Relaxed structures: GaAs0.25Sb0.75/In0.125Al0.875As on InP(001)

Each layer is strained to the substrate's lattice, and an alloy is one quasirandom cell.

A superlattice of the two layers (Al20As30Ga24In4Sb18), relaxed in r2SCAN:
96
Lattice="8.3226 0 0 0 8.3226 0 0 0 34.9181" pbc="T T T"
Ga 0.029 4.187 0.694
Ga 4.052 0.002 0.834
Ga 4.131 4.159 0.791
Ga 0.103 8.3 0.779
Sb 6.263 0.011 2.27
Sb 6.275 4.145 2.271
Sb 2.044 4.18 2.327
As 2.053 8.322 2.3
Ga 1.988 1.993 3.786
Ga 6.246 6.241 3.807
Ga 2.07 6.354 3.774
Ga 6.351 2.075 3.861
As 0.022 2.061 5.301
Sb 4.153 2.065 5.29
Sb 0.004 6.258 5.362
Sb 4.152 6.26 5.355
Ga 8.32 0.121 6.811
Ga 0.012 4.038 6.793
Ga 4.168 0.035 6.899
Ga 4.148 4.13 6.874
Sb 2.06 0.058 8.412
Sb 6.266 0.063 8.419
Sb 2.061 4.102 8.419
Sb 6.259 4.105 8.421
Ga 2.062 6.245 9.884
Ga 6.261 6.26 9.904
Ga 2.077 2.076 10.074
Ga 6.244 2.065 10.094
As 4.147 2.052 11.448
As 0.013 2.063 11.465
Sb 0.014 6.263 11.471
Sb 4.148 6.27 11.452
Ga 4.164 4.042 12.859
Ga 8.32 4.059 12.883
Ga 0.078 0.108 12.971
Ga 4.077 0.123 12.987
As 2.064 0.095 14.443
Sb 2.09 4.115 14.414
Sb 6.233 4.101 14.441
Sb 6.252 0.073 14.482
Ga 2.099 6.35 15.785
Ga 6.209 6.236 15.93
Ga 2.023 2.029 16.008
Ga 6.324 2.103 16.121
Sb 0.043 6.169 17.367
As 0.039 2.16 17.489
Sb 4.103 6.267 17.469
Sb 4.143 2.061 17.577
In 0.026 0.042 19.019
Al 0.05 4.101 18.997
Al 4.114 4.194 19.096
Al 4.134 8.29 19.146
As 6.268 4.258 20.342
As 2.057 4.151 20.491
As 6.176 8.221 20.477
As 2.144 8.322 20.585
Al 2.089 2.091 21.903
In 6.231 2.109 21.87
Al 2.07 6.221 21.891
Al 6.254 6.211 21.865
As 4.167 6.22 23.237
As 0.088 2.08 23.332
As 4.069 2.087 23.345
As 8.318 6.232 23.26
Al 0.014 4.169 24.65
Al 4.15 4.175 24.636
Al 0.01 8.305 24.647
Al 4.15 8.296 24.635
As 2.096 4.169 25.997
As 6.229 4.157 25.974
As 2.083 8.309 26.019
As 6.239 8.319 25.997
Al 6.225 6.224 27.345
Al 2.098 2.094 27.359
Al 6.225 2.091 27.352
Al 2.095 6.223 27.353
As 0.005 6.14 28.645
As 8.319 2.176 28.675
As 4.153 6.236 28.725
As 4.166 2.081 28.754
Al 0.007 4.177 30.118
Al 4.157 4.175 30.114
In 0.02 8.304 30.116
Al 4.148 8.304 30.101
As 2.087 4.164 31.502
As 6.238 4.259 31.464
As 6.137 8.218 31.514
As 2.191 8.319 31.589
Al 2.102 2.097 32.895
In 6.221 2.078 32.939
Al 2.111 6.224 32.907
Al 6.213 6.241 32.945
As 0.022 6.263 34.242
As 0.119 2.063 34.333
As 4.139 6.237 34.338
As 4.039 2.081 34.388
